Relaxed structures from a DFT study of interstitial H near the interface of Si2N2O on Si(001)

They can include metastable forms and reference structures, such as a clean host or a free molecule. Learned potentials proposed many of the starting structures, and made any amorphous part.

A periodic cell (H17N100O50Si322, net moment 1 μB), relaxed in HSE06:
489
Lattice="11.5491 11.5491 0 -11.5491 11.5491 0 -0.0578 0.2343 28.0609" pbc="T T T"
O -4.211 7.492 0.098
O 7.345 7.487 0.096
N -0.221 0.23 0.166
N -0.222 11.778 0.17
N -8.043 14.877 0.376
N 3.507 14.873 0.37
Si -2.045 3.911 0.725
Si -5.008 11.501 0.679
Si 6.546 11.499 0.676
Si -2.044 15.462 0.733
Si -5.67 7.634 0.864
Si 5.887 7.633 0.866
Si 1.361 7.758 0.901
Si -10.168 11.881 0.894
Si 1.381 11.878 0.895
Si -6.448 15.244 0.947
Si 5.101 15.24 0.944
Si 1.361 19.309 0.911
Si -1.075 7.805 1.012
Si -1.846 11.652 0.984
Si 9.706 11.652 0.981
Si -1.075 19.355 1.015
Si 2.08 4.019 1.148
Si 2.083 15.565 1.144
Si -9.655 9.805 2.041
Si 1.894 9.802 2.039
Si -1.926 5.866 2.095
Si -5.59 9.651 2.097
Si 5.963 9.651 2.096
Si -5.732 13.358 2.128
Si 5.817 13.357 2.126
Si -1.925 17.416 2.099
Si 5.587 5.714 2.198
Si 5.585 17.262 2.195
Si -2.018 2.062 2.255
Si -1.791 9.68 2.259
Si -2.017 13.61 2.258
Si -1.791 21.231 2.258
Si 1.675 2.083 2.416
Si 1.921 5.981 2.369
Si 1.675 13.63 2.415
Si 1.921 17.525 2.369
Si -7.652 9.76 3.379
Si 3.897 9.76 3.376
Si -3.907 5.815 3.455
Si -7.743 13.464 3.493
Si 3.806 13.463 3.492
Si -3.906 17.363 3.458
Si -0.074 5.775 3.605
Si -3.766 9.62 3.57
Si 7.785 9.62 3.571
Si 0.094 9.748 3.62
Si -3.917 13.541 3.601
Si 7.631 13.54 3.599
Si -0.072 17.323 3.607
Si 0.094 21.297 3.62
Si -0.186 2.042 3.747
Si 3.824 5.933 3.695
Si -0.185 13.591 3.749
Si 3.825 17.48 3.695
Si -3.876 3.939 4.904
Si 3.833 3.882 4.87
Si -3.868 7.707 4.916
Si -0.016 7.766 4.92
Si -7.685 7.9 4.917
Si 3.864 7.902 4.917
Si -7.722 11.593 4.891
Si -3.85 11.581 4.914
Si 3.827 11.592 4.889
Si 7.7 11.582 4.914
Si 3.833 15.43 4.871
Si -3.876 15.488 4.906
Si -3.867 19.256 4.917
Si -0.016 19.314 4.92
Si -0.035 0.076 5.016
Si -0.034 11.624 5.016
Si -0.07 3.947 5.054
Si -0.07 15.495 5.056
Si -2.005 3.937 6.341
Si 1.931 3.894 6.274
Si -5.782 7.804 6.301
Si -1.946 7.751 6.299
Si 1.923 7.787 6.274
Si 5.767 7.804 6.301
Si -9.624 11.621 6.299
Si -5.792 11.611 6.257
Si -1.969 11.595 6.336
Si 1.926 11.62 6.3
Si 5.757 11.61 6.257
Si 9.58 11.595 6.337
Si 1.931 15.443 6.275
Si -5.806 15.487 6.252
Si -2.004 15.486 6.343
Si 5.743 15.486 6.252
Si -1.946 19.3 6.299
Si 1.923 19.335 6.274
Si 1.939 5.828 7.613
Si 5.734 5.843 7.638
Si -5.788 13.559 7.611
Si 5.761 13.558 7.611
Si 1.939 17.376 7.613
Si 5.735 17.392 7.638
Si -1.963 5.842 7.691
Si -9.652 9.699 7.658
Si -5.788 9.725 7.665
Si -1.973 9.677 7.687
Si 1.897 9.699 7.658
Si 5.762 9.725 7.666
Si 9.577 9.676 7.687
Si -9.626 13.546 7.654
Si -1.967 13.544 7.669
Si 1.923 13.545 7.655
Si 9.582 13.544 7.668
Si -1.963 17.392 7.692
Si -0.018 2.001 8.997
Si -3.9 5.834 9.027
Si 0.01 5.801 8.982
Si 3.822 5.819 9.014
Si -7.721 9.717 9.02
Si -0.02 9.691 9.021
Si 3.829 9.716 9.02
Si -0.018 13.549 8.998
Si -7.701 13.573 8.995
Si -3.892 13.555 9.014
Si 3.848 13.572 8.995
Si 7.657 13.555 9.014
Si 0.01 17.349 8.983
Si -3.9 17.384 9.028
Si 3.823 17.368 9.014
Si -0.02 21.24 9.021
Si -3.892 9.722 9.055
Si 7.658 9.721 9.054
Si 0.005 7.722 10.321
Si 3.825 7.756 10.331
Si 0.005 19.271 10.321
Si 3.825 19.305 10.331
Si -0.018 0.094 10.363
Si -0.006 3.899 10.398
Si -3.904 7.765 10.359
Si 7.644 7.765 10.359
Si -0.018 11.642 10.364
Si -7.712 11.676 10.367
Si -3.89 11.668 10.408
Si 3.837 11.675 10.367
Si 7.66 11.667 10.408
Si -0.006 15.448 10.398
Si -7.733 15.455 10.416
Si -3.888 15.452 10.413
Si 3.816 15.455 10.417
Si 7.661 15.451 10.412
Si -1.934 7.728 11.634
Si -1.935 19.277 11.634
Si -5.829 7.728 11.706
Si 5.72 7.728 11.706
Si 1.917 7.759 11.692
Si -9.637 11.713 11.721
Si -1.935 11.654 11.726
Si 1.912 11.713 11.722
Si 9.614 11.655 11.726
Si 1.918 19.308 11.691
Si -1.937 3.893 11.761
Si 1.894 3.898 11.814
Si -5.822 11.677 11.773
Si 5.727 11.677 11.772
Si -5.817 15.432 11.79
Si -1.938 15.442 11.762
Si 1.894 15.447 11.814
Si 5.733 15.432 11.79
Si -1.922 9.654 12.946
Si -1.923 21.204 12.945
Si -9.643 9.742 12.95
Si -5.853 9.677 12.988
Si 1.906 9.742 12.952
Si 5.695 9.677 12.987
Si -1.974 5.859 13.057
Si 1.921 5.872 13.113
Si -5.805 17.368 13.11
Si -1.974 17.409 13.057
Si 1.921 17.421 13.112
Si 5.745 17.368 13.111
Si -1.893 1.981 13.176
Si -1.894 13.53 13.176
Si -9.661 13.545 13.26
Si 1.888 13.544 13.26
Si -5.831 13.56 13.253
Si 5.719 13.56 13.252
Si -3.879 9.543 14.203
Si 7.669 9.544 14.201
Si -7.777 9.696 14.336
Si 3.771 9.696 14.337
Si 0.001 9.826 14.277
Si 0.001 21.375 14.275
Si -0.056 5.992 14.387
Si -0.056 17.542 14.386
Si -3.874 5.78 14.462
Si 3.85 5.802 14.505
Si -3.818 13.489 14.522
Si 7.732 13.49 14.523
Si -3.875 17.329 14.461
Si 3.851 17.351 14.504
Si -0.034 2.04 14.689
Si -7.762 13.532 14.705
Si 3.789 13.532 14.704
Si -0.034 13.588 14.688
Si -3.891 11.367 15.59
Si 7.659 11.367 15.588
Si -3.946 7.751 15.729
Si 3.773 7.803 15.719
Si -0.022 7.999 15.665
Si -3.948 19.301 15.726
Si 3.775 19.352 15.718
Si -0.021 19.548 15.663
Si -0.001 4.191 15.848
Si 0 15.739 15.846
Si -3.737 3.894 15.896
Si -7.753 11.437 15.906
Si 3.796 11.438 15.907
Si -0.108 11.493 15.941
Si -3.737 15.442 15.892
Si -0.109 23.041 15.939
Si 3.806 4.003 16.079
Si 3.806 15.551 16.078
Si -1.994 8.226 16.909
Si -5.705 10.685 16.891
Si 5.846 10.686 16.89
Si -1.994 19.776 16.904
Si 1.851 7.863 17.084
Si -5.895 8.172 17.054
Si 5.653 8.172 17.053
Si 1.852 19.411 17.081
Si -2.183 11.121 17.161
Si 9.367 11.122 17.159
Si -5.655 15.213 17.223
Si 5.893 15.215 17.224
Si -1.822 4.431 17.31
Si 1.798 4.64 17.325
Si -9.719 11.098 17.258
Si 1.83 11.101 17.261
Si -1.823 15.978 17.305
Si 1.8 16.188 17.322
N 1.682 6.3 18.031
N 1.906 9.443 17.981
N -2.447 9.594 18.045
N 9.103 9.594 18.041
O -2.261 12.55 18.004
O 9.285 12.552 18.001
N 1.686 17.848 18.024
N 1.907 20.99 17.979
H -1.5 3.36 18.273
N -5.464 13.738 18.256
N 6.084 13.74 18.256
H -1.502 14.906 18.268
O -6.223 7.253 18.417
O 5.326 7.252 18.415
O 1.499 3.495 18.482
Si -1.779 6.591 18.465
O 1.499 15.042 18.479
Si -1.779 18.138 18.456
N -9.608 12.201 18.605
N 1.937 12.2 18.611
N -5.24 16.232 18.619
N 6.304 16.234 18.621
Si -5.393 12.041 18.722
Si 6.156 12.043 18.721
N -3.286 7.166 19.09
N -3.285 18.713 19.084
Si 1.733 2.2 19.417
Si 5.503 5.968 19.413
Si 1.731 13.752 19.421
Si 5.5 17.52 19.418
Si -3.244 8.859 19.475
Si 8.307 8.857 19.469
Si -2.7 13.004 19.485
Si 8.847 13.005 19.482
Si -4.906 14.803 19.5
Si 6.64 14.804 19.501
N -6.688 11.21 19.601
N 4.861 11.212 19.599
N -0.527 18.59 19.638
Si 1.113 6.553 19.684
N -0.529 7.044 19.65
Si 1.659 9.452 19.684
Si -8.23 11.884 19.71
Si 3.319 11.887 19.713
Si 1.117 18.099 19.678
Si 1.663 20.996 19.684
H -3.646 6.687 19.909
O -4.726 9.396 19.931
O 6.824 9.395 19.926
N -4.055 12.031 19.874
N 7.494 12.029 19.872
H -3.642 18.234 19.904
N 4.11 5.121 19.984
O 0.086 9.651 20.033
N -8.176 13.592 19.965
N 3.372 13.595 19.967
N -3.304 14.563 19.959
N 8.241 14.562 19.959
N 4.108 16.677 19.993
O 0.088 21.195 20.032
N 2.108 7.906 20.338
N 2.111 19.451 20.336
O -1.428 12.717 20.443
O 10.121 12.715 20.439
N -9.018 10.618 20.607
N 2.534 10.616 20.612
Si -0.7 8.402 20.726
Si 5.522 10.019 20.745
Si -7.429 14.953 20.656
Si 4.118 14.96 20.659
Si -0.699 19.944 20.716
N 1.341 5.312 20.792
O -5.287 6.473 20.824
Si -6.031 10.016 20.751
O -5.838 14.663 20.837
O 5.709 14.664 20.838
N 1.343 16.857 20.78
O -5.288 18.019 20.821
N 0.808 2.482 20.928
N -2.316 8.802 20.939
N 0.807 14.037 20.933
N -2.315 20.347 20.933
Si 3.002 5.463 21.225
Si 2.999 17.019 21.238
N -6.817 8.594 21.432
N 4.738 8.596 21.426
Si -0.704 2.062 21.584
Si -4.059 11.892 21.59
Si 7.493 11.888 21.589
Si -0.704 13.614 21.587
Si -3.114 3.259 21.673
Si -3.114 14.811 21.673
O -1.504 3.488 21.772
Si 1.341 3.886 21.786
Si 3.09 8.144 21.791
O -1.505 15.041 21.779
Si 1.342 15.445 21.786
Si 3.081 19.679 21.801
N 3.059 3.875 21.87
N 3.059 15.426 21.874
N -5.525 11.144 21.991
N 6.026 11.142 21.988
H -3.851 4.433 22.119
Si -5.642 7.449 22.103
Si 5.909 7.447 22.1
H -3.853 15.986 22.114
O -0.033 8.199 22.197
O -0.036 19.725 22.185
Si -9.125 10.772 22.282
Si 2.422 10.771 22.287
N -2.845 10.983 22.34
N 8.707 10.977 22.339
N 3.095 6.584 22.489
Si -2.868 9.3 22.479
Si 8.686 9.294 22.475
N -3.51 13.322 22.483
N 8.042 13.317 22.482
N 3.07 18.13 22.508
N -4.38 8.472 22.739
N 7.173 8.469 22.735
O -7.936 11.718 22.735
O 3.613 11.716 22.737
O -10.467 11.432 22.836
O 1.076 11.43 22.833
N 2.59 9.246 22.992
N -8.965 9.25 22.984
N -0.796 1.414 23.203
Si -6.418 11.878 23.228
Si 5.133 11.874 23.225
N -0.798 12.969 23.208
N 0.768 4.201 23.432
Si -2.414 12.27 23.405
Si 9.139 12.265 23.402
N -6.387 13.589 23.391
N 5.16 13.584 23.389
H -5.51 14.088 23.414
H 6.035 14.087 23.412
N 0.798 15.806 23.433
N -6.165 6.388 23.468
N 5.385 6.388 23.466
H 1.453 6.375 23.602
H -4.759 8.8 23.626
H 6.794 8.799 23.621
Si -0.458 19.618 23.746
Si -0.458 8.099 23.761
Si 0.813 1.088 23.885
O -3.601 6.049 23.878
N -1.824 9.146 23.915
Si 0.809 12.634 23.887
O -3.604 17.599 23.873
N -1.817 20.678 23.91
Si 3.776 5.979 23.992
N -1.028 6.526 23.966
N -9.349 13.676 23.966
N 2.189 13.681 23.964
Si 3.776 17.523 23.988
N -1.024 18.045 23.954
Si -7.683 14.163 24.306
Si 3.862 14.156 24.303
N 3.475 4.325 24.437
Si -0.211 5.133 24.415
N 3.486 15.867 24.441
Si -0.237 16.645 24.423
Si -5.022 5.978 24.621
Si -5.022 17.53 24.621
Si 2.184 20.897 24.64
Si 1.875 3.677 24.679
Si 2.201 9.379 24.653
Si 1.881 15.237 24.678
Si -2.341 5.944 24.844
N -6.142 11.368 24.826
N 5.413 11.362 24.822
Si -2.345 17.489 24.837
N 0.872 19.754 24.842
N 0.854 8.279 24.885
H -9.796 10.682 24.935
H 1.831 10.739 24.912
N -3.028 11.588 24.908
N 8.53 11.58 24.905
N -1.654 4.372 25.029
N -1.677 15.905 25.03
H -6.351 10.43 25.138
H 5.211 10.423 25.134
Si 9.21 10.045 25.276
Si -2.353 10.052 25.282
O -5.008 16.044 25.263
O 6.542 16.038 25.259
N 3.216 6.82 25.392
O -10.988 12.263 25.444
O 0.553 12.253 25.445
N 3.205 18.344 25.402
O -8.112 9.301 25.743
Si 1.515 6.99 25.844
O -5.118 7.136 25.767
O 6.437 7.143 25.763
O 3.44 9.318 25.767
N 0.694 5.524 25.874
N 0.692 17.059 25.86
Si 1.511 18.525 25.868
N -7.421 13.641 25.975
N 4.125 13.628 25.97
O -3.473 9.201 26.109
O 8.091 9.199 26.11
Si -6.128 12.542 26.073
Si 5.423 12.536 26.069
N -4.683 13.519 26.149
N 6.869 13.514 26.144
O -2.644 18.237 26.247
N 1.634 3.238 26.346
O -2.648 6.691 26.254
O -1.154 10.501 26.292
N -1.754 13.297 26.335
N 9.798 13.298 26.327
N 1.635 14.781 26.343
O -1.136 22.047 26.28
Si -1.775 3.445 26.449
Si -3.291 12.543 26.377
Si 8.263 12.541 26.371
Si -0.577 12.03 26.546
Si 10.976 12.033 26.54
Si -1.785 14.989 26.46
Si -3.857 7.719 26.605
Si -4.669 15.181 26.619
Si 6.884 15.176 26.613
Si -3.849 19.268 26.603
Si 3.539 7.955 26.66
Si 3.538 19.496 26.651
Si -8.607 13.986 27.155
Si 2.943 13.978 27.152
Si 0.804 4.422 27.264
Si 0.804 15.962 27.26
N -3.167 3.886 27.371
N 1.981 7.656 27.385
N -3.172 15.436 27.382
N 1.977 19.211 27.39
O -6.099 11.685 27.467
O 5.455 11.679 27.464
O -5.753 15.776 27.616
O 5.801 15.766 27.615
N -0.754 3.989 27.705
O -6.853 8.018 27.738
O 4.702 8.017 27.744
H -1.544 8.175 27.664
N -0.757 15.543 27.705
H -1.539 19.72 27.665
O -9.141 12.566 27.797
O 2.406 12.561 27.797
N 8.145 11.849 28.007
N -3.409 11.851 28.012

A periodic cell (H17N100O50Si322, charge -1), relaxed in HSE06:
489
Lattice="11.5491 11.5491 0 -11.5491 11.5491 0 -0.0578 0.2343 28.0609" pbc="T T T"
O -4.214 7.498 0.09
O 7.35 7.478 0.097
N -0.226 0.236 0.16
N -0.22 11.782 0.178
N -8.039 14.877 0.391
N 3.513 14.874 0.367
Si -2.057 3.883 0.707
Si -5.008 11.505 0.683
Si 6.551 11.498 0.665
Si -2.043 15.464 0.738
Si 1.373 7.749 0.829
Si -5.666 7.636 0.86
Si 5.884 7.629 0.853
Si -10.174 11.89 0.886
Si 1.385 11.87 0.899
Si 5.109 15.236 0.941
Si 1.364 19.307 0.909
Si -1.069 7.798 0.989
Si -1.845 11.646 0.988
Si 9.705 11.655 0.973
Si -6.449 15.25 0.956
Si -1.072 19.353 1.018
Si 2.088 15.562 1.143
Si 2.082 4.005 1.174
Si -9.656 9.808 2.033
Si 1.89 9.781 2.022
Si -1.925 5.855 2.07
Si 5.964 9.648 2.087
Si -5.589 9.651 2.097
Si -5.733 13.361 2.133
Si 5.814 13.351 2.126
Si -1.926 17.417 2.104
Si 5.586 5.72 2.202
Si 5.589 17.261 2.189
Si -2.034 2.054 2.259
Si 1.921 5.994 2.348
Si -1.787 9.667 2.251
Si -2.016 13.609 2.26
Si -1.791 21.233 2.254
Si 1.677 2.073 2.43
Si 1.678 13.628 2.414
Si 1.923 17.523 2.368
Si -3.899 5.811 3.444
Si -7.653 9.76 3.376
Si 3.893 9.756 3.365
Si -7.742 13.457 3.5
Si 3.807 13.46 3.492
Si -3.908 17.364 3.461
Si -0.073 5.778 3.586
Si -3.761 9.616 3.566
Si 7.783 9.619 3.567
Si 0.097 9.742 3.611
Si -3.916 13.539 3.603
Si 7.623 13.531 3.607
Si -0.07 17.323 3.607
Si 0.093 21.298 3.615
Si -0.195 2.04 3.746
Si 3.815 5.937 3.69
Si -0.182 13.59 3.748
Si 3.829 17.478 3.691
Si -3.877 3.938 4.9
Si 3.83 3.885 4.866
Si -3.866 7.702 4.91
Si -0.018 7.762 4.912
Si -7.685 7.899 4.914
Si 3.864 7.903 4.914
Si -7.719 11.588 4.895
Si -3.848 11.577 4.913
Si 3.826 11.585 4.885
Si 7.695 11.575 4.918
Si 3.835 15.428 4.869
Si -3.876 15.487 4.907
Si -3.867 19.258 4.917
Si -0.015 19.317 4.918
Si -0.039 0.075 5.015
Si -0.071 3.951 5.043
Si -0.033 11.618 5.01
Si -0.069 15.494 5.055
Si -5.81 15.487 6.25
Si -2.004 3.938 6.335
Si 1.927 3.894 6.269
Si -1.945 7.749 6.295
Si -5.78 7.802 6.297
Si 1.921 7.786 6.269
Si 5.766 7.805 6.3
Si -9.625 11.62 6.298
Si -5.789 11.606 6.259
Si -1.967 11.593 6.334
Si 1.925 11.617 6.296
Si 5.753 11.606 6.258
Si 9.578 11.592 6.338
Si 1.933 15.442 6.273
Si -2.004 15.485 6.342
Si 5.745 15.486 6.25
Si -1.945 19.301 6.298
Si 1.924 19.336 6.273
Si 1.937 5.827 7.61
Si 5.734 5.843 7.637
Si -5.789 13.558 7.609
Si 5.76 13.557 7.609
Si 1.939 17.376 7.613
Si 5.735 17.391 7.637
Si -1.963 5.841 7.689
Si -9.652 9.698 7.658
Si -5.786 9.721 7.666
Si -1.972 9.674 7.685
Si 1.896 9.696 7.656
Si 5.759 9.723 7.668
Si 9.576 9.675 7.689
Si -9.627 13.547 7.652
Si -1.967 13.542 7.667
Si 1.924 13.543 7.652
Si 9.582 13.545 7.665
Si -1.962 17.391 7.691
Si -0.019 2.001 8.996
Si -3.9 5.834 9.027
Si 0.009 5.8 8.98
Si 3.821 5.819 9.012
Si -7.72 9.716 9.02
Si -0.021 9.689 9.02
Si 3.826 9.714 9.021
Si -0.018 13.548 8.996
Si -7.703 13.572 8.993
Si -3.893 13.554 9.013
Si 3.848 13.572 8.994
Si 7.657 13.555 9.012
Si 0.01 17.349 8.982
Si -3.901 17.384 9.027
Si 3.823 17.368 9.014
Si -0.02 21.24 9.023
Si -3.89 9.72 9.055
Si 7.657 9.721 9.056
Si 0.004 7.721 10.321
Si 3.823 7.755 10.332
Si 0.006 19.27 10.322
Si 3.826 19.305 10.332
Si -0.018 0.095 10.364
Si -0.007 3.899 10.398
Si -3.904 7.764 10.36
Si 7.644 7.764 10.36
Si -0.018 11.641 10.363
Si -7.713 11.676 10.367
Si -3.89 11.667 10.408
Si 3.836 11.675 10.367
Si 7.66 11.668 10.409
Si -0.006 15.447 10.397
Si -7.734 15.454 10.416
Si -3.889 15.451 10.412
Si 3.817 15.454 10.416
Si 7.661 15.452 10.412
Si -1.935 7.727 11.636
Si -1.935 19.277 11.635
Si -5.829 7.729 11.708
Si 5.718 7.728 11.707
Si 1.915 7.758 11.693
Si -9.637 11.714 11.723
Si -1.936 11.653 11.726
Si 1.911 11.712 11.722
Si 9.614 11.656 11.728
Si 1.918 19.308 11.693
Si -1.938 3.893 11.763
Si 1.893 3.899 11.815
Si -5.822 11.677 11.774
Si 5.727 11.678 11.773
Si -5.817 15.432 11.79
Si -1.938 15.442 11.761
Si 1.894 15.447 11.814
Si 5.733 15.433 11.79
Si -1.923 9.654 12.947
Si -1.922 21.204 12.946
Si -9.642 9.743 12.953
Si -5.853 9.677 12.991
Si 1.904 9.741 12.953
Si 5.694 9.677 12.988
Si -1.973 5.859 13.06
Si 1.919 5.872 13.115
Si -5.806 17.367 13.112
Si -1.974 17.409 13.056
Si 1.922 17.421 13.113
Si 5.745 17.368 13.113
Si -1.893 1.983 13.179
Si -1.894 13.53 13.175
Si -9.663 13.546 13.263
Si 1.888 13.544 13.26
Si -5.832 13.561 13.254
Si 5.72 13.561 13.254
Si -3.879 9.543 14.207
Si 7.669 9.545 14.202
Si -7.778 9.698 14.34
Si 3.77 9.695 14.338
Si 0 9.825 14.28
Si 0.002 21.377 14.278
Si -0.057 5.993 14.393
Si -0.055 17.542 14.386
Si -3.874 5.781 14.466
Si 3.848 5.801 14.507
Si -3.819 13.489 14.521
Si 7.732 13.492 14.527
Si -3.875 17.33 14.461
Si 3.85 17.352 14.507
Si -0.034 2.043 14.694
Si -7.763 13.534 14.709
Si 3.788 13.532 14.705
Si -0.034 13.588 14.688
Si -3.891 11.368 15.592
Si 7.659 11.368 15.59
Si -3.944 7.751 15.735
Si 3.77 7.802 15.721
Si -0.023 7.999 15.671
Si -3.947 19.302 15.727
Si 3.776 19.353 15.721
Si -0.019 19.548 15.665
Si 0 15.741 15.845
Si -3.735 3.897 15.901
Si -0.002 4.195 15.858
Si -7.756 11.438 15.913
Si 3.797 11.437 15.907
Si -0.109 11.493 15.941
Si -3.739 15.442 15.892
Si -0.108 23.043 15.942
Si 3.801 4.005 16.085
Si 3.806 15.551 16.08
Si -1.992 8.227 16.921
Si -5.705 10.686 16.895
Si 5.845 10.687 16.893
Si -1.992 19.776 16.905
Si 1.848 7.862 17.091
Si -5.895 8.172 17.058
Si 5.652 8.172 17.052
Si 1.853 19.413 17.085
Si -2.183 11.123 17.163
Si 9.367 11.124 17.161
Si -5.658 15.213 17.222
Si 5.894 15.215 17.227
Si -1.822 4.44 17.321
Si 1.795 4.645 17.341
Si -9.722 11.104 17.27
Si 1.831 11.101 17.261
Si -1.823 15.979 17.303
Si 1.799 16.189 17.324
N 1.673 6.304 18.041
N 1.908 9.444 17.976
N -2.451 9.599 18.046
N 9.107 9.594 18.04
O -2.263 12.553 18.004
O 9.288 12.553 18.002
N 1.687 17.849 18.026
N 1.907 20.991 17.983
H -1.498 3.361 18.275
N -5.465 13.74 18.252
N 6.085 13.741 18.254
H -1.499 14.906 18.263
O 5.322 7.247 18.407
O -6.224 7.253 18.418
O 1.496 3.493 18.488
Si -1.773 6.599 18.487
O 1.493 15.044 18.478
Si -1.776 18.137 18.458
N -9.617 12.204 18.616
N 1.94 12.205 18.604
N -5.238 16.233 18.612
N 6.304 16.234 18.622
Si -5.397 12.045 18.725
Si 6.159 12.045 18.724
N -3.285 7.175 19.099
N -3.284 18.715 19.077
Si 1.728 2.207 19.439
Si 5.494 5.963 19.409
Si 1.731 13.752 19.419
Si 5.501 17.52 19.422
Si -3.24 8.868 19.485
Si 8.309 8.858 19.469
Si -2.701 13.008 19.486
Si 8.853 13.008 19.486
Si -4.906 14.806 19.497
Si 6.642 14.804 19.502
N -6.69 11.21 19.602
N 4.863 11.215 19.598
N -0.524 18.587 19.639
Si 1.11 6.557 19.706
N -0.532 7.052 19.674
Si 1.657 9.454 19.682
Si -8.233 11.886 19.715
Si 3.319 11.888 19.714
Si 1.12 18.099 19.683
Si 1.664 20.994 19.689
H -3.649 6.698 19.918
O -4.726 9.402 19.938
O 6.828 9.401 19.915
N -4.06 12.04 19.874
N 7.499 12.031 19.87
H -3.657 18.234 19.889
N 4.101 5.111 19.968
O 0.08 9.659 20.009
N -8.175 13.591 19.967
N 3.372 13.599 19.959
N -3.302 14.569 19.953
N 8.242 14.563 19.959
N 4.108 16.677 19.996
O 0.089 21.191 20.033
N 2.103 7.914 20.34
N 2.115 19.449 20.339
O -1.428 12.72 20.441
O 10.131 12.724 20.436
N -9.017 10.614 20.61
N 2.529 10.62 20.602
Si -0.693 8.424 20.744
Si 5.524 10.016 20.744
Si -7.43 14.954 20.657
Si 4.118 14.958 20.659
Si -0.7 19.941 20.719
N 1.339 5.31 20.801
O -5.284 6.475 20.823
Si -6.031 10.021 20.758
O -5.837 14.664 20.833
O 5.708 14.661 20.836
N 1.346 16.857 20.784
O -5.291 18.014 20.81
N 0.815 2.493 20.949
N -2.313 8.822 20.945
N 0.807 14.036 20.93
N -2.315 20.341 20.933
Si 3.005 5.463 21.225
Si 3.002 17.017 21.244
N -6.81 8.593 21.437
N 4.743 8.596 21.41
Si -0.701 2.071 21.592
Si -4.067 11.907 21.591
Si 7.496 11.885 21.588
Si -0.703 13.612 21.59
Si -3.114 3.259 21.677
Si -3.11 14.822 21.667
O -1.509 3.489 21.769
Si 1.34 3.901 21.832
Si 3.094 8.142 21.798
O -1.5 15.042 21.775
Si 1.342 15.442 21.788
Si 3.089 19.677 21.806
N 3.066 3.876 21.872
N 3.059 15.421 21.876
N 6.028 11.141 21.984
N -5.529 11.152 21.994
H -3.863 4.427 22.117
Si -5.633 7.447 22.11
Si 5.9 7.437 22.095
H -3.843 16.004 22.1
O -0.021 8.27 22.213
O -0.035 19.722 22.186
Si -9.124 10.77 22.286
Si 2.429 10.773 22.281
N -2.856 11 22.337
N 8.71 10.972 22.333
N 3.123 6.586 22.464
Si -2.866 9.317 22.487
Si 8.681 9.289 22.475
N -3.513 13.338 22.481
N 8.044 13.312 22.479
N 3.08 18.127 22.513
N -4.366 8.462 22.749
N 7.169 8.464 22.727
O -7.933 11.715 22.729
O 3.614 11.752 22.684
O -10.467 11.423 22.839
O 1.07 11.427 22.811
N -8.962 9.247 22.987
N 2.627 9.261 22.995
N -0.797 1.402 23.199
Si -6.421 11.884 23.235
Si 5.125 11.88 23.212
N -0.8 12.969 23.209
Si -2.421 12.28 23.407
Si 9.143 12.26 23.4
N -6.384 13.593 23.398
N 5.163 13.59 23.388
H -5.504 14.088 23.414
H 6.039 14.089 23.436
N 0.797 15.8 23.433
N 0.746 4.17 23.462
N -6.149 6.378 23.467
N 5.392 6.373 23.455
H 6.783 8.8 23.609
H -4.719 8.74 23.664
Si -0.459 19.615 23.747
Si -0.433 8.191 23.793
Si 0.814 1.087 23.883
O -3.57 6.013 23.895
N -1.829 9.207 23.918
Si 0.807 12.612 23.888
O -3.599 17.594 23.873
N -1.819 20.672 23.911
Si 3.765 5.983 23.975
N -1.017 6.624 23.999
N -9.333 13.652 23.974
N 2.185 13.669 23.971
Si 3.79 17.516 23.992
N -1.021 18.041 23.953
H 1.296 6.339 24.115
Si -7.677 14.177 24.313
Si 3.861 14.151 24.306
N 3.462 4.325 24.437
N 3.482 15.861 24.441
Si -0.236 16.641 24.424
Si -0.025 5.332 24.45
Si -4.996 5.96 24.616
Si -5.023 17.532 24.617
Si 2.182 20.895 24.642
Si 1.86 3.644 24.676
Si 2.241 9.452 24.666
Si 1.878 15.228 24.679
Si -2.283 5.941 24.849
H 2.061 10.872 24.83
N -6.149 11.378 24.834
N 5.39 11.359 24.808
Si -2.344 17.487 24.838
N 0.874 19.747 24.842
N 0.847 8.458 24.936
H -9.804 10.676 24.94
N -3.044 11.612 24.911
N 8.523 11.572 24.898
N -1.539 4.427 25.039
N -1.675 15.903 25.034
H -6.329 10.434 25.145
H 5.151 10.428 25.123
O 6.514 16.019 25.247
Si 9.211 10.045 25.276
Si -2.38 10.072 25.29
O -5.004 16.049 25.272
N 3.253 6.852 25.362
O 0.534 12.211 25.439
O -10.979 12.262 25.444
N 3.212 18.338 25.403
Si 1.517 6.989 25.694
O -8.114 9.298 25.744
O -5.119 7.119 25.763
O 6.447 7.148 25.756
O 3.472 9.347 25.782
N 0.697 17.053 25.859
Si 1.516 18.518 25.866
N 4.126 13.626 25.972
N -7.418 13.656 25.985
N 0.644 5.595 26.068
O -3.51 9.206 26.088
O 8.101 9.199 26.122
Si 5.422 12.529 26.06
Si -6.133 12.552 26.082
N 6.867 13.506 26.132
N -4.686 13.529 26.166
O -2.635 18.238 26.248
O -2.65 6.695 26.256
O -1.209 10.515 26.334
N -1.753 13.304 26.349
N 9.8 13.306 26.292
N 1.63 14.771 26.346
O -1.133 22.055 26.273
N 1.628 3.259 26.357
Si -1.733 3.47 26.415
Si 8.27 12.549 26.357
Si -3.293 12.556 26.386
Si 10.973 12.046 26.53
Si -1.784 14.994 26.467
Si -3.857 7.714 26.593
Si 3.531 7.961 26.65
Si -0.587 12.026 26.555
Si -4.67 15.192 26.629
Si 6.894 15.17 26.597
Si -3.846 19.267 26.603
Si 3.54 19.493 26.65
Si -8.612 14.007 27.157
Si 2.945 13.974 27.152
N -3.152 3.888 27.333
Si 0.789 4.425 27.315
N 1.986 7.681 27.333
Si 0.806 15.959 27.261
N -3.17 15.444 27.389
N 1.979 19.204 27.389
O -6.101 11.687 27.473
O 5.458 11.674 27.456
O -5.748 15.79 27.63
O 5.823 15.75 27.62
N -0.748 3.905 27.749
O -6.857 8.02 27.742
O 4.708 8.008 27.735
H -1.571 8.19 27.656
N -0.755 15.551 27.711
H -1.535 19.715 27.668
O -9.145 12.58 27.798
O 2.41 12.559 27.802
N -3.412 11.857 28.02
N 8.149 11.856 27.998
